Relaxed structures: P4/mmm FePt(100) on P4/nmm ZrSiS(001)

4 cells of FePt(100) on 3 of ZrSiS(001), with [001] along [100]; the film is strained by −2.5% and −4.5% in the plane and +3.9% along its normal. The learned potential PET-MAD placed the film on the substrate, for up to three pairs of terminations. DFT then relaxed up to 6 Å on each side of the interface, with the rest of the substrate held and the rest of the film rigid, and the same atoms of each slab alone.

The interface (20 Fe, 20 Pt, 12 S, 12 Si and 12 Zr atoms), relaxed in r2SCAN+rVV10:
76
Lattice="3.5438 0 0 0 10.6314 0 0 0 43.2" pbc="T T F"
S 1.773 0.002 7.104
S 1.773 3.546 7.104
S 1.773 7.09 7.104
Zr 0.002 1.774 8.06
Zr 0.002 5.317 8.06
Zr 0.002 8.861 8.06
Si 3.542 0.001 10.221
Si 1.772 1.772 10.221
Si 3.542 3.544 10.221
Si 1.772 5.316 10.221
Si 3.542 7.088 10.221
Si 1.772 8.859 10.221
Zr 1.772 0 12.382
Zr 1.772 3.544 12.382
Zr 1.772 7.088 12.382
S 0 1.772 13.266
S 0 5.316 13.266
S 0 8.86 13.266
S 1.772 0 15.249
S 1.772 3.544 15.249
S 1.772 7.088 15.249
Zr 0 1.772 16.133
Zr 0 5.316 16.133
Zr 0 8.86 16.133
Si 0 0 18.323
Si 1.772 1.764 18.32
Si 0 3.537 18.315
Si 1.772 5.316 18.312
Si 0 7.094 18.314
Si 1.772 8.867 18.319
Zr 1.772 7.101 20.449
Zr 1.772 -0.001 20.472
Zr 1.772 3.531 20.451
S 0 5.316 21.334
S 3.543 1.753 21.481
S 3.543 8.876 21.48
Fe 3.538 10.623 23.342
Fe 3.538 2.665 23.628
Fe 3.538 5.297 23.58
Fe 3.538 7.965 23.627
Pt 1.766 1.302 24.912
Pt 1.766 6.639 24.942
Pt 1.766 9.317 24.913
Pt 1.766 3.979 24.95
Fe 3.538 2.626 26.346
Fe 3.538 7.99 26.342
Fe 3.538 10.626 26.349
Fe 3.538 5.311 26.384
Pt 1.766 1.318 27.785
Pt 1.766 3.977 27.786
Pt 1.766 6.641 27.785
Pt 1.766 9.299 27.783
Fe 3.538 2.651 29.177
Fe 3.538 5.309 29.177
Fe 3.538 7.967 29.177
Fe 3.538 10.624 29.177
Pt 1.766 1.322 30.593
Pt 1.766 3.98 30.593
Pt 1.766 6.638 30.593
Pt 1.766 9.296 30.593
Fe 3.538 2.651 32.009
Fe 3.538 5.309 32.009
Fe 3.538 7.967 32.009
Fe 3.538 10.624 32.009
Pt 1.766 1.322 33.425
Pt 1.766 3.98 33.425
Pt 1.766 6.638 33.425
Pt 1.766 9.296 33.425
Fe 3.538 2.651 34.841
Fe 3.538 5.309 34.841
Fe 3.538 7.967 34.841
Fe 3.538 10.624 34.841
Pt 1.766 1.322 36.258
Pt 1.766 3.98 36.258
Pt 1.766 6.638 36.258
Pt 1.766 9.296 36.258

The strained slab of P4/mmm FePt(100) alone (20 Fe and 20 Pt atoms), relaxed in r2SCAN+rVV10:
40
Lattice="3.5438 0 0 0 10.6314 0 0 0 25.92" pbc="T T F"
Fe 3.527 2.652 6.817
Fe 3.527 5.309 6.817
Fe 3.527 7.967 6.817
Fe 3.527 10.625 6.817
Pt 1.755 1.323 8.006
Pt 1.755 3.981 8.006
Pt 1.755 6.638 8.006
Pt 1.755 9.296 8.006
Fe 3.527 2.652 9.411
Fe 3.527 5.309 9.411
Fe 3.527 7.967 9.411
Fe 3.527 10.625 9.411
Pt 1.755 1.323 10.852
Pt 1.755 3.981 10.852
Pt 1.755 6.638 10.852
Pt 1.755 9.296 10.852
Fe 3.527 2.652 12.252
Fe 3.527 5.309 12.252
Fe 3.527 7.967 12.252
Fe 3.527 10.625 12.252
Pt 1.755 1.323 13.668
Pt 1.755 3.981 13.668
Pt 1.755 6.638 13.668
Pt 1.755 9.296 13.668
Fe 3.527 2.652 15.084
Fe 3.527 5.309 15.084
Fe 3.527 7.967 15.084
Fe 3.527 10.625 15.084
Pt 1.755 1.323 16.5
Pt 1.755 3.981 16.5
Pt 1.755 6.638 16.5
Pt 1.755 9.296 16.5
Fe 3.527 2.652 17.916
Fe 3.527 5.309 17.916
Fe 3.527 7.967 17.916
Fe 3.527 10.625 17.916
Pt 1.755 1.323 19.332
Pt 1.755 3.981 19.332
Pt 1.755 6.638 19.332
Pt 1.755 9.296 19.332

The interface (20 Fe, 20 Pt, 12 S, 12 Si and 12 Zr atoms), relaxed in r2SCAN+rVV10:
76
Lattice="3.5438 0 0 0 10.6314 0 0 0 43.2" pbc="T T F"
S 1.773 0.002 7.09
S 1.773 3.546 7.09
S 1.773 7.09 7.09
Zr 0.002 1.774 8.046
Zr 0.002 5.317 8.046
Zr 0.002 8.861 8.046
Si 3.542 0.001 10.207
Si 1.772 1.772 10.207
Si 3.542 3.544 10.207
Si 1.772 5.316 10.207
Si 3.542 7.088 10.207
Si 1.772 8.859 10.207
Zr 1.772 0 12.368
Zr 1.772 3.544 12.368
Zr 1.772 7.088 12.368
S 0 1.772 13.252
S 0 5.316 13.252
S 0 8.86 13.252
S 1.772 0 15.235
S 1.772 3.544 15.235
S 1.772 7.088 15.235
Zr 0 1.772 16.119
Zr 0 5.316 16.119
Zr 0 8.86 16.119
Si 0.003 0.005 18.306
Si 1.772 1.772 18.311
Si 0.003 3.54 18.306
Si 1.774 5.308 18.295
Si 0.007 7.088 18.287
Si 1.774 8.868 18.295
Zr 1.802 7.087 20.436
Zr 1.798 0.01 20.479
Zr 1.798 3.537 20.479
S 0.009 5.345 21.302
S 0.009 8.833 21.303
S 3.515 1.774 21.411
Pt 2.989 0.467 23.401
Pt 2.981 3.125 23.397
Pt 3.03 5.769 23.505
Pt 3.032 8.455 23.514
Fe 1.254 1.797 24.812
Fe 1.241 4.405 24.832
Fe 1.244 7.105 24.841
Fe 1.243 9.826 24.835
Pt 3.027 0.47 26.278
Pt 3.028 3.124 26.276
Pt 3.001 5.782 26.278
Pt 2.999 8.442 26.28
Fe 1.245 1.799 27.703
Fe 1.242 4.455 27.706
Fe 1.236 7.114 27.709
Fe 1.241 9.768 27.706
Pt 3.013 0.469 29.089
Pt 3.013 3.126 29.089
Pt 3.013 5.784 29.089
Pt 3.013 8.442 29.089
Fe 1.241 1.798 30.505
Fe 1.241 4.455 30.505
Fe 1.241 7.113 30.505
Fe 1.241 9.771 30.505
Pt 3.013 0.469 31.921
Pt 3.013 3.126 31.921
Pt 3.013 5.784 31.921
Pt 3.013 8.442 31.921
Fe 1.241 1.798 33.337
Fe 1.241 4.455 33.337
Fe 1.241 7.113 33.337
Fe 1.241 9.771 33.337
Pt 3.013 0.469 34.753
Pt 3.013 3.126 34.753
Pt 3.013 5.784 34.753
Pt 3.013 8.442 34.753
Fe 1.241 1.798 36.169
Fe 1.241 4.455 36.169
Fe 1.241 7.113 36.169
Fe 1.241 9.771 36.169

The strained slab of P4/mmm FePt(100) alone (20 Fe and 20 Pt atoms), relaxed in r2SCAN+rVV10:
40
Lattice="3.5438 0 0 0 10.6314 0 0 0 25.92" pbc="T T F"
Pt 2.498 0.487 6.622
Pt 2.498 3.145 6.622
Pt 2.498 5.803 6.622
Pt 2.498 8.46 6.622
Fe 0.726 1.815 7.934
Fe 0.726 4.473 7.934
Fe 0.726 7.131 7.934
Fe 0.726 9.789 7.934
Pt 2.498 0.486 9.434
Pt 2.498 3.144 9.434
Pt 2.498 5.801 9.434
Pt 2.498 8.459 9.434
Fe 0.726 1.814 10.842
Fe 0.726 4.472 10.842
Fe 0.726 7.13 10.842
Fe 0.726 9.787 10.842
Pt 2.498 0.484 12.252
Pt 2.498 3.142 12.252
Pt 2.498 5.8 12.252
Pt 2.498 8.458 12.252
Fe 0.726 1.813 13.668
Fe 0.726 4.471 13.668
Fe 0.726 7.129 13.668
Fe 0.726 9.787 13.668
Pt 2.498 0.484 15.084
Pt 2.498 3.142 15.084
Pt 2.498 5.8 15.084
Pt 2.498 8.458 15.084
Fe 0.726 1.813 16.5
Fe 0.726 4.471 16.5
Fe 0.726 7.129 16.5
Fe 0.726 9.787 16.5
Pt 2.498 0.484 17.916
Pt 2.498 3.142 17.916
Pt 2.498 5.8 17.916
Pt 2.498 8.458 17.916
Fe 0.726 1.813 19.332
Fe 0.726 4.471 19.332
Fe 0.726 7.129 19.332
Fe 0.726 9.787 19.332
